Relaxed structures from a DFT study of these cases:
- H2O adsorbed on a full inhibitor layer of hexafluoroacetylacetone (enol) (bound by Hhfac → C5HO2F6* + ½ H2; 2.5 per nm²) on bare Ru(0001)
- the reaction C5HF6O2* + H2O → Hhfac + OH* at a full inhibitor layer of hexafluoroacetylacetone (enol) (bound by Hhfac → C5HO2F6* + ½ H2; 2.5 per nm²) on bare Ru(0001)

They can include metastable forms and reference structures, such as a clean host or a free molecule. Learned potentials proposed many of the starting structures, and made any amorphous part.

A slab (C20F24H6O9Ru100), relaxed in r2SCAN+rVV10 with the first 50 atoms held:
159
Lattice="13.485 0 0 -6.7425 11.6784 0 0 0 27.5" pbc="T T F"
Ru 0 1.557 6
Ru 2.697 1.557 6
Ru 5.394 1.557 6
Ru 8.091 1.557 6
Ru 10.788 1.557 6
Ru -1.349 3.893 6
Ru 1.348 3.893 6
Ru 4.045 3.893 6
Ru 6.742 3.893 6
Ru 9.439 3.893 6
Ru -2.697 6.229 6
Ru 0 6.229 6
Ru 2.697 6.229 6
Ru 5.394 6.229 6
Ru 8.091 6.229 6
Ru -4.046 8.564 6
Ru -1.349 8.564 6
Ru 1.348 8.564 6
Ru 4.045 8.564 6
Ru 6.742 8.564 6
Ru -5.394 10.9 6
Ru -2.697 10.9 6
Ru 0 10.9 6
Ru 2.697 10.9 6
Ru 5.394 10.9 6
Ru 1.348 0.779 8.126
Ru 4.045 0.779 8.126
Ru 6.742 0.779 8.126
Ru 9.439 0.779 8.126
Ru 12.136 0.779 8.126
Ru 0 3.114 8.126
Ru 2.697 3.114 8.126
Ru 5.394 3.114 8.126
Ru 8.091 3.114 8.126
Ru 10.788 3.114 8.126
Ru -1.349 5.45 8.126
Ru 1.348 5.45 8.126
Ru 4.045 5.45 8.126
Ru 6.742 5.45 8.126
Ru 9.439 5.45 8.126
Ru -2.697 7.786 8.126
Ru 0 7.786 8.126
Ru 2.697 7.786 8.126
Ru 5.394 7.786 8.126
Ru 8.091 7.786 8.126
Ru -4.046 10.121 8.126
Ru -1.349 10.121 8.126
Ru 1.348 10.121 8.126
Ru 4.045 10.121 8.126
Ru 6.742 10.121 8.126
Ru 8.088 1.55 10.226
Ru 1.352 3.865 10.237
Ru 6.735 3.873 10.233
Ru -0.02 6.243 10.228
Ru 2.708 6.235 10.221
Ru 5.4 6.227 10.221
Ru 8.101 6.239 10.237
Ru 1.33 8.56 10.24
Ru 4.054 8.583 10.247
Ru -5.403 10.894 10.247
Ru -2.7 10.901 10.248
Ru 5.384 1.548 10.283
Ru -0.005 1.562 10.256
Ru 2.696 1.558 10.267
Ru 10.789 1.551 10.276
Ru -1.348 3.885 10.255
Ru 4.039 3.897 10.261
Ru 9.439 3.903 10.263
Ru -2.697 6.237 10.264
Ru -4.048 8.553 10.254
Ru -1.339 8.559 10.274
Ru 6.755 8.577 10.265
Ru -0.019 10.903 10.266
Ru 2.7 10.903 10.265
Ru 5.407 10.913 10.266
Ru 1.361 5.446 12.223
Ru 6.741 5.426 12.247
Ru 1.39 0.775 12.338
Ru 4.057 0.758 12.31
Ru 6.753 0.8 12.309
Ru 9.403 0.782 12.277
Ru 12.14 0.781 12.341
Ru 2.703 3.135 12.314
Ru 5.364 3.12 12.296
Ru 8.068 3.093 12.272
Ru 10.773 3.106 12.315
Ru 0.007 3.171 12.338
Ru -1.318 5.399 12.297
Ru 4.083 5.507 12.316
Ru 9.427 5.455 12.303
Ru -2.677 7.789 12.305
Ru 2.668 7.791 12.258
Ru 5.368 7.767 12.275
Ru -4.028 10.143 12.279
Ru -1.348 10.129 12.286
Ru 1.314 10.132 12.275
Ru 4.055 10.121 12.306
Ru 6.756 10.154 12.36
Ru 8.089 7.726 12.454
Ru 0.003 7.786 12.489
O 8.071 1.545 14.014
O -0.348 4.526 14.023
O 4.956 6.592 13.997
C 0.722 5.414 14.231
C 6.218 5.995 14.208
O -3.974 10.708 14.168
O 9.239 5.62 14.296
O 2.373 7.906 14.274
C -5.039 11.568 14.287
O 10.601 3.081 14.359
O 12.098 0.658 14.454
C 0.209 6.791 14.469
C 8.647 6.781 14.545
C 7.255 7.035 14.481
C 1.034 7.951 14.45
O 3.941 9.9 14.45
C 7.144 10.747 14.47
H 3.343 9.1 14.587
F 2.366 3.77 14.787
F -2.8 7.968 14.831
F 1.197 10.288 14.754
F 5.283 3.889 14.873
H 3.487 10.646 14.865
H -0.737 6.86 15.004
H 6.896 7.914 15.012
C 6.017 11.445 15.022
H 7.393 9.877 15.071
F 5.99 0.601 15.285
F 3.224 1.426 15.252
C 8.124 1.65 15.308
C 1.675 4.854 15.275
C 6.067 4.938 15.285
C 0.663 9.125 15.321
C 2.056 0.787 15.466
C 10.255 2.906 15.542
C -3.967 7.61 15.471
F -0.635 9.339 15.474
F 7.246 4.417 15.645
F 1.109 1.697 15.719
F 2.593 5.728 15.676
F -4.526 8.723 15.932
C 9.127 2.224 16.042
C 6.923 1.105 16.098
F -1.931 4.749 16.289
F 1.026 4.42 16.361
F 5.484 5.421 16.387
F -3.595 6.882 16.526
F 1.229 9.038 16.526
C 5.567 11.107 16.467
F 2.224 0.059 16.587
F -1.144 2.755 16.614
C 11.225 3.494 16.587
F 5.665 9.796 16.716
F 4.286 11.475 16.675
F 6.354 2.062 16.838
F 7.314 0.134 16.942
H 9.003 2.213 17.116
F 13.059 0.073 17.359
F 10.704 3.489 17.824

A slab (C20F24H6O9Ru100), relaxed in r2SCAN+rVV10 with the first 50 atoms held:
159
Lattice="13.485 0 0 -6.7425 11.6784 0 0 0 27.5" pbc="T T F"
Ru 0 1.557 6
Ru 2.697 1.557 6
Ru 5.394 1.557 6
Ru 8.091 1.557 6
Ru 10.788 1.557 6
Ru -1.349 3.893 6
Ru 1.348 3.893 6
Ru 4.045 3.893 6
Ru 6.742 3.893 6
Ru 9.439 3.893 6
Ru -2.697 6.229 6
Ru 0 6.229 6
Ru 2.697 6.229 6
Ru 5.394 6.229 6
Ru 8.091 6.229 6
Ru -4.046 8.564 6
Ru -1.349 8.564 6
Ru 1.348 8.564 6
Ru 4.045 8.564 6
Ru 6.742 8.564 6
Ru -5.394 10.9 6
Ru -2.697 10.9 6
Ru 0 10.9 6
Ru 2.697 10.9 6
Ru 5.394 10.9 6
Ru 1.348 0.779 8.126
Ru 4.045 0.779 8.126
Ru 6.742 0.779 8.126
Ru 9.439 0.779 8.126
Ru 12.136 0.779 8.126
Ru 0 3.114 8.126
Ru 2.697 3.114 8.126
Ru 5.394 3.114 8.126
Ru 8.091 3.114 8.126
Ru 10.788 3.114 8.126
Ru -1.349 5.45 8.126
Ru 1.348 5.45 8.126
Ru 4.045 5.45 8.126
Ru 6.742 5.45 8.126
Ru 9.439 5.45 8.126
Ru -2.697 7.786 8.126
Ru 0 7.786 8.126
Ru 2.697 7.786 8.126
Ru 5.394 7.786 8.126
Ru 8.091 7.786 8.126
Ru -4.046 10.121 8.126
Ru -1.349 10.121 8.126
Ru 1.348 10.121 8.126
Ru 4.045 10.121 8.126
Ru 6.742 10.121 8.126
Ru 8.09 1.548 10.228
Ru 1.353 3.866 10.237
Ru 6.737 3.873 10.233
Ru -0.019 6.243 10.228
Ru 2.709 6.235 10.221
Ru 5.402 6.222 10.216
Ru 8.1 6.239 10.239
Ru 1.329 8.562 10.24
Ru 4.051 8.584 10.244
Ru -5.401 10.894 10.247
Ru 5.385 1.549 10.282
Ru -0.003 1.562 10.255
Ru 2.697 1.558 10.266
Ru 10.788 1.551 10.276
Ru -1.348 3.885 10.253
Ru 4.039 3.897 10.263
Ru 9.439 3.903 10.263
Ru -2.698 6.237 10.263
Ru -4.048 8.555 10.254
Ru -1.341 8.561 10.274
Ru 6.757 8.58 10.264
Ru -2.699 10.902 10.251
Ru -0.019 10.903 10.268
Ru 2.701 10.903 10.267
Ru 5.404 10.914 10.266
Ru 1.359 5.446 12.224
Ru 6.741 5.425 12.25
Ru 1.388 0.776 12.337
Ru 4.058 0.763 12.309
Ru 6.753 0.801 12.31
Ru 9.408 0.779 12.281
Ru 12.139 0.786 12.337
Ru 2.702 3.134 12.314
Ru 5.363 3.121 12.296
Ru 8.07 3.09 12.273
Ru 10.77 3.108 12.314
Ru 0.007 3.17 12.336
Ru -1.319 5.399 12.294
Ru 4.086 5.509 12.316
Ru 9.427 5.456 12.303
Ru -2.68 7.791 12.304
Ru 2.664 7.791 12.256
Ru 5.37 7.758 12.256
Ru -4.03 10.145 12.283
Ru -1.349 10.13 12.289
Ru 1.318 10.132 12.279
Ru 4.065 10.102 12.312
Ru 6.752 10.16 12.363
Ru 8.085 7.727 12.457
Ru -0.004 7.783 12.479
O 8.071 1.561 14.009
O -0.351 4.526 14.021
O 4.969 6.629 14.007
C 0.712 5.422 14.233
C 6.226 6.014 14.21
O -4.014 10.686 14.177
O 9.252 5.62 14.298
O 2.344 7.914 14.269
C -5.065 11.563 14.288
O 12.096 0.712 14.436
O 10.604 3.096 14.356
C 1.006 7.96 14.443
C 0.189 6.797 14.468
C 8.663 6.78 14.55
C 7.274 7.042 14.484
O 4.045 9.754 14.454
C 7.104 10.762 14.487
H 3.282 9.102 14.574
H 4.817 9.203 14.653
F 1.237 10.281 14.742
F 2.36 3.784 14.793
F -2.795 7.986 14.829
F 5.273 3.921 14.892
H -0.761 6.861 14.997
H 6.934 7.916 15.036
C 5.989 11.499 15.027
H 7.349 9.908 15.114
F 3.218 1.419 15.225
F 5.992 0.615 15.272
C 8.124 1.667 15.303
C 1.667 4.867 15.278
C 6.066 4.965 15.294
C 0.644 9.149 15.297
F -0.654 9.404 15.404
C 2.047 0.789 15.457
C 10.252 2.925 15.538
C -3.954 7.615 15.473
F 1.111 1.709 15.714
F 7.24 4.438 15.658
F 2.584 5.745 15.676
F -4.524 8.72 15.94
C 9.119 2.252 16.036
C 6.927 1.113 16.091
F -1.925 4.761 16.287
F 1.019 4.436 16.365
F 5.488 5.465 16.394
F -3.569 6.889 16.525
F 1.158 9.045 16.522
C 5.52 11.192 16.473
F 2.223 0.069 16.582
F -1.147 2.764 16.612
C 11.225 3.507 16.584
F 5.573 9.862 16.713
F 4.274 11.605 16.689
F 6.356 2.066 16.837
F 7.316 0.137 16.926
H 8.996 2.239 17.11
F 13.06 0.104 17.363
F 10.702 3.505 17.821

A slab (C15F18H4O7Ru100), relaxed in r2SCAN+rVV10 with the first 50 atoms held:
144
Lattice="13.485 0 0 -6.7425 11.6784 0 0 0 27.5" pbc="T T F"
Ru 0 1.557 6
Ru 2.697 1.557 6
Ru 5.394 1.557 6
Ru 8.091 1.557 6
Ru 10.788 1.557 6
Ru -1.349 3.893 6
Ru 1.348 3.893 6
Ru 4.045 3.893 6
Ru 6.742 3.893 6
Ru 9.439 3.893 6
Ru -2.697 6.229 6
Ru 0 6.229 6
Ru 2.697 6.229 6
Ru 5.394 6.229 6
Ru 8.091 6.229 6
Ru -4.046 8.564 6
Ru -1.349 8.564 6
Ru 1.348 8.564 6
Ru 4.045 8.564 6
Ru 6.742 8.564 6
Ru -5.394 10.9 6
Ru -2.697 10.9 6
Ru 0 10.9 6
Ru 2.697 10.9 6
Ru 5.394 10.9 6
Ru 1.348 0.779 8.126
Ru 4.045 0.779 8.126
Ru 6.742 0.779 8.126
Ru 9.439 0.779 8.126
Ru 12.136 0.779 8.126
Ru 0 3.114 8.126
Ru 2.697 3.114 8.126
Ru 5.394 3.114 8.126
Ru 8.091 3.114 8.126
Ru 10.788 3.114 8.126
Ru -1.349 5.45 8.126
Ru 1.348 5.45 8.126
Ru 4.045 5.45 8.126
Ru 6.742 5.45 8.126
Ru 9.439 5.45 8.126
Ru -2.697 7.786 8.126
Ru 0 7.786 8.126
Ru 2.697 7.786 8.126
Ru 5.394 7.786 8.126
Ru 8.091 7.786 8.126
Ru -4.046 10.121 8.126
Ru -1.349 10.121 8.126
Ru 1.348 10.121 8.126
Ru 4.045 10.121 8.126
Ru 6.742 10.121 8.126
Ru 8.091 1.545 10.232
Ru -0.017 1.557 10.225
Ru -1.351 3.894 10.249
Ru 1.351 3.891 10.226
Ru 6.734 3.871 10.235
Ru -2.695 6.235 10.247
Ru 5.397 6.237 10.222
Ru 8.099 6.243 10.24
Ru -5.399 10.873 10.237
Ru 5.384 1.537 10.291
Ru 2.72 1.576 10.253
Ru 10.783 1.55 10.257
Ru 4.044 3.896 10.268
Ru 9.435 3.902 10.253
Ru 0.004 6.237 10.261
Ru 2.696 6.228 10.266
Ru -4.053 8.552 10.257
Ru -1.348 8.566 10.259
Ru 1.341 8.565 10.251
Ru 4.047 8.57 10.258
Ru 6.752 8.587 10.3
Ru -2.703 10.902 10.253
Ru -0.009 10.903 10.263
Ru 2.694 10.896 10.253
Ru 5.403 10.895 10.261
Ru 6.742 5.417 12.24
Ru 1.371 0.784 12.259
Ru 6.766 0.777 12.32
Ru 9.403 0.767 12.276
Ru 12.147 0.788 12.292
Ru 0.032 3.132 12.285
Ru 5.357 3.1 12.3
Ru 8.073 3.088 12.272
Ru 10.803 3.117 12.289
Ru 2.687 3.157 12.319
Ru 9.442 5.445 12.289
Ru -1.345 5.485 12.277
Ru 1.345 5.466 12.327
Ru 4.112 5.512 12.334
Ru -2.66 7.799 12.299
Ru 0.012 7.785 12.301
Ru 2.649 7.802 12.283
Ru 5.363 7.773 12.311
Ru -4.008 10.142 12.302
Ru -1.315 10.102 12.292
Ru 1.336 10.084 12.289
Ru 4.017 10.093 12.3
Ru 4.01 0.707 12.366
Ru 8.101 7.719 12.459
Ru 6.711 10.156 12.488
O 1.305 3.933 13.804
O 8.219 1.544 13.991
O 5.035 6.563 14.04
O -3.73 11.274 14.048
C 6.3 5.952 14.225
C 1.753 0.201 14.264
O 12.252 0.679 14.297
O 10.741 3.088 14.319
O 9.314 5.531 14.292
C 8.75 6.705 14.531
C 7.36 6.976 14.492
C -6.059 10.857 14.482
C 6.04 11.16 14.515
H 1.21 3.863 14.763
F -2.61 7.746 14.806
F 3.879 10.196 14.789
F 5.228 3.929 14.914
H 7.035 7.854 15.035
H 7.727 9.968 15.021
C 8.428 1.427 15.275
F 2.96 2.009 15.251
C 6.15 4.871 15.28
C 1.932 1.155 15.434
C -3.821 7.534 15.42
C 5.105 10.351 15.397
C 10.496 2.778 15.493
F 7.291 4.211 15.522
F 0.667 10.996 15.5
F 6.139 1.064 15.683
F 0.837 1.902 15.678
F 5.532 9.13 15.719
F -4.293 8.732 15.766
C 7.36 0.584 15.962
C 9.448 1.972 16
F -1.057 4.074 15.972
C 11.45 3.366 16.548
F 5.724 5.371 16.451
F -3.55 6.865 16.542
F 4.862 11.01 16.534
F 2.195 0.474 16.566
H 9.445 1.793 17.066
F 7.503 0.544 17.286
F 12.008 2.395 17.284
F 10.785 4.178 17.383

A slab (C20F24H4O8Ru100), relaxed in r2SCAN+rVV10 with the first 50 atoms held:
156
Lattice="13.485 0 0 -6.7425 11.6784 0 0 0 27.5" pbc="T T F"
Ru 0 1.557 6
Ru 2.697 1.557 6
Ru 5.394 1.557 6
Ru 8.091 1.557 6
Ru 10.788 1.557 6
Ru -1.349 3.893 6
Ru 1.348 3.893 6
Ru 4.045 3.893 6
Ru 6.742 3.893 6
Ru 9.439 3.893 6
Ru -2.697 6.229 6
Ru 0 6.229 6
Ru 2.697 6.229 6
Ru 5.394 6.229 6
Ru 8.091 6.229 6
Ru -4.046 8.564 6
Ru -1.349 8.564 6
Ru 1.348 8.564 6
Ru 4.045 8.564 6
Ru 6.742 8.564 6
Ru -5.394 10.9 6
Ru -2.697 10.9 6
Ru 0 10.9 6
Ru 2.697 10.9 6
Ru 5.394 10.9 6
Ru 1.348 0.779 8.126
Ru 4.045 0.779 8.126
Ru 6.742 0.779 8.126
Ru 9.439 0.779 8.126
Ru 12.136 0.779 8.126
Ru 0 3.114 8.126
Ru 2.697 3.114 8.126
Ru 5.394 3.114 8.126
Ru 8.091 3.114 8.126
Ru 10.788 3.114 8.126
Ru -1.349 5.45 8.126
Ru 1.348 5.45 8.126
Ru 4.045 5.45 8.126
Ru 6.742 5.45 8.126
Ru 9.439 5.45 8.126
Ru -2.697 7.786 8.126
Ru 0 7.786 8.126
Ru 2.697 7.786 8.126
Ru 5.394 7.786 8.126
Ru 8.091 7.786 8.126
Ru -4.046 10.121 8.126
Ru -1.349 10.121 8.126
Ru 1.348 10.121 8.126
Ru 4.045 10.121 8.126
Ru 6.742 10.121 8.126
Ru 8.088 1.55 10.228
Ru -0.011 1.556 10.241
Ru 1.355 3.865 10.233
Ru 6.733 3.87 10.234
Ru -0.019 6.246 10.225
Ru 2.714 6.241 10.22
Ru 5.4 6.233 10.221
Ru 8.099 6.241 10.234
Ru 1.337 8.558 10.243
Ru -5.4 10.891 10.244
Ru 5.377 1.541 10.293
Ru 2.713 1.566 10.267
Ru 10.786 1.554 10.266
Ru -1.347 3.89 10.254
Ru 4.044 3.9 10.266
Ru 9.438 3.902 10.261
Ru -2.696 6.237 10.257
Ru -4.053 8.548 10.252
Ru -1.34 8.561 10.272
Ru 4.057 8.581 10.253
Ru 6.76 8.587 10.29
Ru -2.704 10.905 10.253
Ru -0.021 10.905 10.269
Ru 2.694 10.902 10.259
Ru 5.403 10.905 10.265
Ru 1.369 5.448 12.211
Ru 6.747 5.42 12.238
Ru 1.383 0.815 12.306
Ru 6.758 0.793 12.309
Ru 9.401 0.782 12.274
Ru 12.149 0.791 12.303
Ru 2.71 3.148 12.314
Ru 5.362 3.113 12.301
Ru 8.067 3.093 12.27
Ru 10.773 3.104 12.311
Ru 0.011 3.171 12.332
Ru -1.318 5.407 12.294
Ru 9.434 5.448 12.293
Ru 4.091 5.511 12.323
Ru -2.678 7.788 12.299
Ru 2.679 7.804 12.275
Ru 5.372 7.775 12.292
Ru -4.02 10.134 12.275
Ru -1.343 10.114 12.286
Ru 1.324 10.129 12.279
Ru 4.044 10.127 12.291
Ru 4.007 0.697 12.375
Ru 8.097 7.721 12.449
Ru 0.007 7.783 12.466
Ru 6.722 10.154 12.452
O 8.093 1.539 14.005
O -0.327 4.537 14.003
O 5.002 6.569 14.003
O -3.704 11.148 14.039
C 0.743 5.423 14.219
C 6.259 5.964 14.21
O 2.402 7.924 14.245
C 1.801 0.1 14.296
O 12.319 0.698 14.304
O 9.282 5.559 14.296
O 10.647 3.064 14.361
C 1.084 7.948 14.447
C 8.699 6.719 14.545
C 0.243 6.802 14.462
C 7.314 6.988 14.487
C -6.055 10.793 14.451
C 6.065 11.165 14.509
F 1.228 10.29 14.703
F 3.879 10.265 14.691
F 2.363 3.761 14.756
F 5.329 3.838 14.833
F -2.705 7.836 14.788
H -0.695 6.879 15.006
H 6.981 7.868 15.022
H 7.681 9.882 14.977
F 6.016 0.597 15.275
C 8.17 1.607 15.301
C 1.696 4.858 15.254
C 6.104 4.89 15.27
C 0.712 9.144 15.294
C -3.889 7.559 15.437
F -0.595 9.348 15.447
C 5.087 10.367 15.352
C 10.296 2.876 15.539
C 2.012 0.902 15.571
F 3.176 1.568 15.556
F 7.281 4.369 15.632
F 2.632 5.718 15.636
F 5.46 9.127 15.659
F 1.017 1.752 15.818
F -4.39 8.729 15.827
C 9.186 2.155 16.033
C 6.962 1.074 16.091
F -1.864 4.726 16.225
F 1.055 4.437 16.349
F 5.504 5.349 16.371
F -3.558 6.878 16.533
F 1.272 9.074 16.498
F 4.822 11.011 16.487
F 2.077 0.055 16.63
C 11.207 3.521 16.608
F 6.413 2.039 16.838
F -1.211 2.744 16.814
F 7.335 0.093 16.926
H 9.07 2.127 17.107
F 10.571 3.664 17.784

A slab (C15F18H4O7Ru100), relaxed in r2SCAN+rVV10 with the first 50 atoms held:
144
Lattice="13.485 0 0 -6.7425 11.6784 0 0 0 27.5" pbc="T T F"
Ru 0 1.557 6
Ru 2.697 1.557 6
Ru 5.394 1.557 6
Ru 8.091 1.557 6
Ru 10.788 1.557 6
Ru -1.349 3.893 6
Ru 1.348 3.893 6
Ru 4.045 3.893 6
Ru 6.742 3.893 6
Ru 9.439 3.893 6
Ru -2.697 6.229 6
Ru 0 6.229 6
Ru 2.697 6.229 6
Ru 5.394 6.229 6
Ru 8.091 6.229 6
Ru -4.046 8.564 6
Ru -1.349 8.564 6
Ru 1.348 8.564 6
Ru 4.045 8.564 6
Ru 6.742 8.564 6
Ru -5.394 10.9 6
Ru -2.697 10.9 6
Ru 0 10.9 6
Ru 2.697 10.9 6
Ru 5.394 10.9 6
Ru 1.348 0.779 8.126
Ru 4.045 0.779 8.126
Ru 6.742 0.779 8.126
Ru 9.439 0.779 8.126
Ru 12.136 0.779 8.126
Ru 0 3.114 8.126
Ru 2.697 3.114 8.126
Ru 5.394 3.114 8.126
Ru 8.091 3.114 8.126
Ru 10.788 3.114 8.126
Ru -1.349 5.45 8.126
Ru 1.348 5.45 8.126
Ru 4.045 5.45 8.126
Ru 6.742 5.45 8.126
Ru 9.439 5.45 8.126
Ru -2.697 7.786 8.126
Ru 0 7.786 8.126
Ru 2.697 7.786 8.126
Ru 5.394 7.786 8.126
Ru 8.091 7.786 8.126
Ru -4.046 10.121 8.126
Ru -1.349 10.121 8.126
Ru 1.348 10.121 8.126
Ru 4.045 10.121 8.126
Ru 6.742 10.121 8.126
Ru 2.703 1.564 10.248
Ru 8.094 1.556 10.22
Ru 1.349 3.865 10.25
Ru 4.049 3.902 10.227
Ru -2.702 6.237 10.241
Ru -0.016 6.241 10.229
Ru 2.708 6.247 10.242
Ru -4.056 8.545 10.236
Ru 1.352 8.555 10.245
Ru -5.395 10.9 10.238
Ru -2.698 10.897 10.24
Ru -0.014 1.557 10.259
Ru 5.396 1.551 10.28
Ru 10.789 1.555 10.271
Ru -1.349 3.895 10.263
Ru 6.742 3.891 10.261
Ru 9.433 3.906 10.263
Ru 5.394 6.237 10.262
Ru 8.093 6.23 10.257
Ru -1.347 8.561 10.25
Ru 4.06 8.571 10.26
Ru 6.746 8.575 10.268
Ru -0.01 10.906 10.263
Ru 2.704 10.901 10.264
Ru 5.403 10.909 10.263
Ru 4.015 0.68 12.344
Ru 1.394 0.82 12.322
Ru 6.766 0.799 12.302
Ru 9.408 0.783 12.278
Ru 12.154 0.762 12.336
Ru 2.722 3.125 12.311
Ru 5.361 3.134 12.299
Ru 8.063 3.126 12.296
Ru 10.765 3.119 12.316
Ru -1.352 5.419 12.304
Ru 1.343 5.457 12.256
Ru 4.056 5.454 12.32
Ru 6.787 5.476 12.295
Ru 9.419 5.48 12.296
Ru -2.705 7.769 12.279
Ru 2.701 7.787 12.329
Ru 5.415 7.753 12.3
Ru 8.097 7.763 12.296
Ru -3.994 10.116 12.268
Ru -1.338 10.108 12.277
Ru 1.334 10.126 12.275
Ru 4.049 10.119 12.298
Ru 0.004 3.178 12.355
Ru -0.022 7.803 12.437
Ru 6.761 10.119 12.431
O 4.045 3.886 13.796
O 8.058 1.611 13.989
O -0.442 4.627 14.033
O -3.624 11.165 14.01
C 1.844 0.038 14.291
O 12.354 0.47 14.319
C 0.617 5.528 14.257
O 2.283 7.995 14.281
O 10.622 3.03 14.363
C 0.097 6.912 14.43
C 0.958 8.046 14.435
C -5.936 10.649 14.433
C 6.155 10.936 14.456
F 3.975 10.078 14.706
H 3.967 3.819 14.757
F 1.176 10.375 14.769
H -5.619 9.74 14.943
H -0.849 7.003 14.962
F 5.982 0.633 15.345
C 8.015 1.866 15.265
F 5.605 8.745 15.285
C 0.551 9.249 15.26
F -0.765 9.498 15.26
C 5.239 10.032 15.252
F 1.683 3.757 15.4
F 3.059 1.676 15.51
C 10.241 2.92 15.545
C 1.431 5.069 15.454
C 2.035 0.799 15.591
F 2.619 5.692 15.567
F 5.905 2.748 15.802
C 6.657 1.628 15.925
F 0.939 1.432 15.992
C 9.024 2.395 16.028
F -1.055 3.059 16.425
F -2.242 4.877 16.384
F 0.947 9.137 16.527
F 5.106 10.454 16.509
C 11.203 3.545 16.571
F 0.766 5.3 16.606
F -4.37 11.611 16.578
H 8.844 2.476 17.089
F 6.769 1.359 17.226
F 10.813 3.327 17.836
